Relaxed structures: Ni3Zn on amorphous Al2O3

The learned potential PET-MAD made the oxide and the electrode by melting and quenching. DFT then relaxed the atoms toward forces of 0.1 eV/Å.

A periodic stack of oxide and electrode (Al58Ni76O87Zn25), relaxed in r2SCAN:
246
Lattice="10.5 0 0 0 10.5 0 0 0 26.9061" pbc="T T T"
O 4.646 2.206 0.042
O 3.973 5.16 0.027
O 6.825 3.866 0.239
O 10.224 7.164 0.197
O 6.015 10.193 0.268
Al 5.855 8.474 0.366
Al 5.125 3.889 0.467
O 0.396 1.482 0.679
O 7.56 7.942 0.781
Al 0.593 3.25 0.88
Al 2.448 5.143 0.965
Al 5.756 1.148 1.083
O 4.333 8.273 1.226
O 0.538 9.372 1.206
Al 7.911 3.424 1.51
O 7.424 1.662 1.742
O 2.205 3.495 1.7
O 9.669 3.769 1.829
Al 0.338 7.648 1.919
O 1.687 6.378 1.962
Al 0.838 0.393 2.052
O 4.786 3.936 2.254
O 4.752 1.316 2.566
O 6.075 6.805 2.593
O 9.303 6.782 2.629
Al 7.701 7.572 2.574
Al 3.399 2.685 2.748
O 2.326 0.882 2.829
O 7.564 4.586 2.788
Al 4.524 7.661 2.814
Al 8.148 0.507 2.893
O 9.924 0.493 3.087
Al 5.887 5.087 3.06
O 7.582 9.32 3.138
Al 9.367 5.054 3.31
Al 3.807 0.166 3.502
O 3.715 6.336 3.623
O 0.988 8.002 3.727
Al 1.905 6.382 3.777
O 4.363 9.041 3.972
O 0.508 5.231 4.143
O 2.924 3.203 4.435
O 7.992 1.119 4.533
O 7.59 7.278 4.744
O 5.752 5.161 4.773
Al 9.918 0.639 4.886
Al 7.663 8.999 4.945
O 3.882 0.82 5.129
O 10.46 2.295 5.122
O 8.69 4.659 5.056
Al 0.301 8.607 5.283
O 9.267 9.52 5.348
Al 7.287 5.707 5.494
Al 4.146 5.821 5.507
O 1.054 10.264 5.508
Al 1.458 3.116 5.575
O 2.349 6.072 5.577
Al 4.009 2.623 5.83
Al 4.785 9.034 5.794
O 6.394 9.91 5.832
Al 7.005 1.221 6.004
Al 0.665 5.779 5.973
Al 9.352 3.369 6.106
Al 2.534 0.35 6.245
O 4.892 7.322 6.22
O 5.725 2.411 6.268
O 0.009 7.298 6.352
O 0.417 4.173 6.633
O 4.186 4.318 6.586
O 2.418 2.075 6.691
O 8.336 2.13 6.833
O 3.492 9.54 6.928
O 7.01 5.125 7.112
Al 5.719 3.936 7.487
Zn 5.216 7.309 8.257
Zn 2.735 8.241 8.499
Ni 7.596 1.716 8.587
Ni 7.183 6.066 8.801
Ni 4.393 10.254 8.78
Zn 9.243 7.476 9.122
Zn 2.606 1.517 9.21
Zn 5.249 2.033 9.3
Ni 8.053 3.946 9.374
Ni 6.972 8.424 9.53
Ni 1.145 6.901 9.578
Ni 8.959 10.044 9.553
Ni 3.626 6.177 9.729
Ni 10.197 5.106 9.799
Ni 5.689 4.343 9.942
Ni 9.332 2.01 10.019
Ni 6.737 0.154 10.135
Ni 3.367 3.554 10.234
Ni 4.385 8.41 10.315
Ni 2.451 9.826 10.302
Ni 0.563 0.659 10.396
Ni 0.971 3.1 10.495
Ni 5.896 6.619 10.754
Zn 0.26 8.809 10.757
Ni 7.157 2.451 10.939
Ni 4.554 0.456 11.015
Ni 1.877 5.199 10.988
Zn 8.226 5.94 10.999
Ni 9.142 3.796 11.447
Ni 2.387 7.56 11.47
Ni 8.449 8.351 11.472
Ni 2.46 1.486 11.655
Zn 8.708 0.3 11.806
Ni 4.248 5.217 11.77
Zn 4.943 2.792 11.864
Ni 0.033 6.61 11.864
Zn 6.065 8.995 11.855
Ni 10.482 1.963 12.316
Ni 6.629 4.501 12.362
Zn 3.433 9.507 12.494
Ni 6.405 0.808 12.616
Ni 1.098 10.221 12.646
Ni 2.821 3.532 12.793
Zn 0.528 4.34 12.797
Zn 6.846 6.845 12.942
Ni 4.359 7.344 13.013
Ni 2.414 5.916 13.23
Zn 8.172 2.688 13.296
Ni 8.831 5.258 13.343
Ni 4.137 1.167 13.428
Zn 10.009 8.595 13.461
Ni 7.644 9.302 13.675
Ni 1.927 8.141 13.906
Ni 9.49 0.682 14.065
Zn 1.654 1.626 14.066
Ni 5.913 2.736 14.094
Zn 4.627 4.994 14.178
Ni 5.274 9.523 14.167
Ni 0.308 6.347 14.33
Ni 8.404 7.255 14.647
Ni 10.24 3.06 14.679
Ni 3.015 10.096 14.799
Ni 1.768 4.379 14.94
Ni 7 5.042 14.899
Zn 7.202 0.814 15.012
Ni 3.604 2.796 15.048
Ni 5.763 7.279 15.012
Ni 0.733 10.021 15.152
Ni 3.336 6.713 15.397
Ni 9.258 5.225 15.745
Ni 8.941 9.555 15.737
Ni 4.92 0.83 15.782
Ni 8.128 2.896 15.773
Ni 5.465 3.65 16.147
Ni 6.662 9.223 16.117
Ni 10.088 7.618 16.248
Ni 4.279 8.834 16.343
Ni 9.997 1.296 16.385
Ni 1.711 2.397 16.352
Ni 1.898 8.387 16.36
Ni 1.22 5.997 16.598
Ni 7.5 6.721 16.666
Zn 3.159 4.527 16.935
Ni 5.242 5.944 16.866
Ni 2.604 0.183 17.056
Zn 0.059 3.877 17.146
Ni 7.466 4.368 17.385
Ni 6.443 2.082 17.515
Ni 3.94 2.182 17.455
Zn 0.155 9.754 17.567
Zn 7.916 0.185 17.651
Ni 3.266 7.075 17.808
Ni 5.176 0.006 17.981
Zn 5.916 8.042 18.017
Ni 8.56 8.29 17.988
Ni 8.84 2.443 18.086
Ni 9.319 5.988 18.063
Ni 0.6 7.519 18.348
Zn 1.021 1.619 18.415
Zn 5.21 4.143 18.452
Ni 7.01 6.076 18.882
Al 7.398 3.62 19.798
O 3.626 7.478 19.772
O 8.898 2.76 20.005
O 2.013 4.754 20.012
O 5.232 10.117 19.966
Al 2.321 6.409 20.284
O 0.841 7.427 20.286
O 0.927 1.99 20.544
Al 9.042 6.433 20.602
Al 4.081 8.957 20.62
O 7.571 5.218 20.785
O 2.537 9.908 20.757
Al 6.216 0.731 20.906
O 6.211 2.593 20.928
Al 0.991 9.042 20.921
O 10.223 10.231 20.853
Al 9.592 1.487 20.977
O 7.915 0.463 21.092
O 3.305 2.405 21.137
Al 1.789 3.49 21.084
O 8.366 7.929 21.167
Al 2.222 1.006 21.396
Al 4.736 3.28 21.596
Al 8.739 9.507 21.623
O 4.931 5.028 21.735
O 2.493 6.448 22.107
O 9.905 5.935 22.191
Al 6.658 5.282 22.291
O 4.445 8.379 22.282
O 5.485 0.402 22.506
O 9.697 2.144 22.629
O 0.847 8.6 22.638
Al 4.209 6.537 22.705
Al 0.877 6.835 22.768
O 1.752 3.629 22.884
O 1.548 0.8 22.996
O 6.039 6.598 23.251
O 9.126 9.84 23.333
O 4.726 3.03 23.413
O 7.773 4.426 23.384
Al 4.878 9.49 23.709
Al 0.417 10.031 23.731
Al 5.616 1.554 23.833
Al 8.552 2.838 23.764
Al 0.714 2.35 23.898
Al 9.376 5.392 23.91
Al 3.16 3.841 24.015
O 7.373 1.539 24.318
O 3.723 5.547 24.257
O 6.626 9.159 24.347
O 0.46 6.221 24.385
O 9.878 3.722 24.563
Al 6.76 7.383 24.601
Al 8.036 10.292 24.638
O 4.519 0.544 24.737
O 3.839 8.423 24.802
O 0.009 1.008 24.921
O 8.405 6.881 24.978
O 2.47 2.637 25.114
O 0.889 9.144 25.225
Al 4.006 6.599 25.71
Al 3.426 1.337 25.885
Al 2.506 8.892 25.873
O 5.693 7.156 25.997
Al 0.822 6.308 26.065
O 8.947 9.71 26.072
O 2.381 7.114 26.33
Al 8.826 7.95 26.447
Al 0.271 10.476 26.386
O 2.484 0.035 26.55
O 1.07 4.706 26.788

A periodic stack of oxide and electrode (Al58Ni76O87Zn25), relaxed in r2SCAN:
246
Lattice="10.5 0 0 0 10.5 0 0 0 27.3773" pbc="T T T"
O 1.438 1.555 0.103
Al 1.207 8.528 0.112
O 7.712 9.864 0.145
O 6.914 2.031 0.234
Al 3.416 1.584 0.387
Al 1.793 5.761 0.416
O 4.386 3.102 0.521
O 4.769 0.306 0.572
Al 8.966 5.456 0.634
O 5.408 7.835 0.564
Al 4.195 9.159 0.709
O 0.187 5.198 0.834
Al 6.517 0.457 0.861
Al 9.372 9.9 1.026
Al 6.111 3.457 1.212
O 8.411 3.826 1.161
O 8.02 6.728 1.196
O 1.909 7.332 1.28
O 9.43 1.1 1.457
O 0.752 9.736 1.513
Al 0.902 1.163 1.814
Al 6.449 6.859 1.791
O 5.586 5.218 1.918
O 2.362 4.846 1.999
O 2.733 1.632 2.127
Al 8.795 2.471 2.437
Al 0.66 4.475 2.407
O 3.586 9.249 2.359
O 8.954 9.15 2.541
O 0.231 2.797 2.581
O 6.312 10.235 2.555
O 6.868 2.578 2.743
Al 3.967 5.132 2.66
Al 2.539 7.895 2.819
O 3.84 6.776 3.299
O 6.584 7.735 3.404
Al 10.484 9.444 3.458
Al 4.711 10.072 3.485
O 0.745 0.516 3.621
Al 3.285 2.359 3.616
O 10.161 5.191 3.57
Al 7.572 9.402 3.643
O 4.158 3.931 3.922
O 4.59 1.246 4.022
O 1.24 8.238 3.951
Al 6.296 1.79 4.231
O 9.059 2.008 4.289
Al 5.111 7.423 4.389
Al 0.349 1.996 4.467
O 1.922 2.848 4.635
O 4.635 8.992 4.827
O 7.153 0.348 4.867
O 9.178 9.424 4.866
Al 9.711 5.24 5.196
O 1.991 5.965 5.416
O 5.485 6.035 5.4
O 6.084 3.01 5.512
Al 1.097 7.412 5.538
Al 4.854 4.321 5.605
Al 8.721 0.744 5.734
O 9.912 6.889 5.739
Al 1.937 4.28 5.762
O 8.091 4.928 5.751
O 0.164 3.981 6.098
O 0.153 1.27 6.275
Al 6.946 6.12 6.446
Al 9.184 8.411 6.393
Al 7.329 3.553 6.617
O 3.458 3.988 6.596
O 0.719 8.72 6.713
O 8.412 2.242 6.918
O 7.622 7.651 6.873
O 9.056 10.054 7.211
Al 10.141 2.77 7.372
O 6.289 4.76 7.422
Al 0.419 10.345 7.493
Zn 3.084 3.719 8.492
Ni 1.242 7.761 8.6
Zn 2.964 9.635 8.598
Zn 5.415 8.825 8.697
Zn 10.079 5.735 8.793
Ni 7.634 7.767 8.972
Ni 8.835 10.042 9.152
Ni 2.285 1.36 9.349
Zn 7.304 1.676 9.321
Ni 0.724 3.562 9.316
Zn 6.258 5.463 9.28
Ni 3.551 7.405 9.411
Ni 1.987 5.605 9.625
Ni 4.781 0.36 9.704
Zn 10.128 1.524 9.819
Ni 8.943 3.727 9.813
Ni 0.814 9.876 9.846
Ni 4.752 2.756 9.886
Zn 9.777 7.982 10.088
Ni 6.911 9.881 10.426
Ni 4.191 5.223 10.466
Ni 5.898 7.478 10.604
Ni 8.243 6.055 10.654
Ni 2.481 3.285 10.831
Ni 6.75 3.672 10.799
Ni 1.536 7.524 10.933
Ni 2.959 9.594 11.034
Ni 0.055 5.346 11.07
Ni 6.129 1.446 11.365
Ni 3.69 1.339 11.466
Ni 8.448 1.948 11.531
Ni 9.437 10.171 11.522
Zn 1.309 1.089 11.625
Zn 3.815 7.347 11.761
Ni 7.914 8.227 11.785
Ni 0.217 3.17 12.071
Zn 6.209 5.593 12.133
Ni 5.063 9.793 12.093
Zn 4.521 3.61 12.214
Ni 8.64 4.295 12.178
Zn 2.239 5.137 12.213
Ni 10.116 7.396 12.392
Ni 1.071 9.273 12.46
Ni 7.27 10.389 12.9
Ni 6.765 3.242 13.197
Ni 5.97 7.81 13.152
Ni 5.065 1.44 13.346
Ni 8.254 6.383 13.342
Zn 2.878 0.22 13.519
Ni 2.595 2.691 13.486
Ni 0.022 5.276 13.507
Ni 1.729 7.092 13.471
Ni 4.168 5.984 13.716
Ni 0.302 0.703 13.775
Ni 3.651 8.501 13.777
Zn 9.265 9.312 13.834
Zn 8.627 1.724 13.9
Ni 8.564 4.158 14.474
Zn 0.426 3.055 14.63
Ni 4.777 3.591 14.614
Ni 6.372 5.691 14.612
Ni 5.627 9.876 14.568
Ni 2.28 4.943 14.669
Ni 1.503 9.107 14.833
Ni 10.092 7.309 14.869
Ni 6.476 1.86 15.134
Ni 7.484 7.962 15.066
Ni 4.071 1.351 15.365
Ni 5.08 7.608 15.407
Ni 1.694 1.043 15.613
Ni 7.755 10.361 15.608
Ni 2.662 7.186 15.68
Ni 0.234 5.186 15.912
Ni 3.728 9.577 15.934
Ni 8.457 5.932 15.961
Ni 9.66 1.372 16.088
Ni 2.896 3.228 16.122
Ni 4.372 5.327 16.116
Ni 6.76 4.063 16.21
Ni 10.189 9.518 16.174
Ni 9.127 3.612 16.651
Ni 5.634 0.428 16.869
Ni 6.336 6.375 17.024
Ni 0.586 7.318 16.958
Ni 7.542 1.927 17.195
Zn 5.035 2.756 17.217
Ni 8.683 7.944 17.219
Zn 0.908 3.022 17.285
Zn 2.178 5.339 17.304
Zn 6.39 8.754 17.254
Ni 2.034 9.16 17.366
Ni 3.087 1.079 17.504
Ni 0.691 0.612 17.714
Zn 4.053 7.223 17.723
Zn 8.568 10.331 17.921
Zn 7.891 4.97 18.175
Ni 4.254 4.731 18.398
Ni 9.531 2.087 18.474
Zn 4.226 9.7 18.465
Ni 0.036 9.022 18.571
Ni 2.125 0.029 19.419
Al 8.942 7.434 19.62
O 8.826 5.67 19.727
O 9.905 2.746 20.191
O 0.04 8.013 20.212
O 4.034 4.014 20.282
Al 9.791 4.48 20.559
O 2.265 1.225 20.946
O 0.8 5.043 21.031
O 7.961 8.156 20.964
Al 3.163 2.749 21.163
O 8.158 0.707 21.285
O 6.237 6.06 21.286
Al 4.76 5.122 21.431
Al 8.962 2.177 21.556
Al 0.822 8.42 21.679
O 8.475 3.933 21.787
O 2.504 9.104 21.802
Al 8.453 9.633 21.842
O 3.498 6.237 21.987
Al 3.248 0.271 22.078
O 4.317 1.778 22.17
Al 1.895 5.46 22.249
Al 6.785 7.575 22.236
Al 7.191 4.944 22.308
O 2.518 3.705 22.526
O 10.139 9.461 22.534
O 5.19 8.279 22.638
O 5.73 4.004 22.656
Al 3.49 7.876 22.739
O 1.109 7.066 22.789
O 7.316 9.206 23.14
O 9.422 2.045 23.291
O 7.581 6.278 23.389
Al 5.227 2.502 23.513
O 3.97 10.304 23.616
Al 5.714 9.732 23.768
O 6.44 1.248 24.016
O 10.013 5.102 24.224
Al 2.57 3.689 24.286
O 2.17 5.42 24.257
Al 10.276 9.421 24.299
Al 8.18 1.295 24.417
Al 9.984 3.345 24.451
Al 0.648 6.502 24.486
O 3.052 7.98 24.461
O 9.802 7.697 24.681
O 4.23 3.372 24.829
O 1.157 2.76 24.882
Al 8.528 6.306 24.916
O 1.22 10.204 24.931
O 8.861 10.266 24.999
Al 3.366 9.701 25.254
O 5.261 9.162 25.439
O 8.688 2.634 25.498
Al 3.069 6.489 25.479
O 4.826 6.218 25.636
Al 1.563 1.23 25.787
O 7.471 7.564 25.769
O 3.291 0.973 25.924
O 1.367 6.903 26.221
Al 5.765 7.597 26.157
Al 8.423 8.966 26.191
O 8.633 5.151 26.299
Al 4.613 4.312 26.433
O 2.993 5.066 26.708
Al 7.844 3.441 26.81
O 6.301 4.301 26.879
O 2.873 9.036 26.921
O 9.98 8.849 27.032
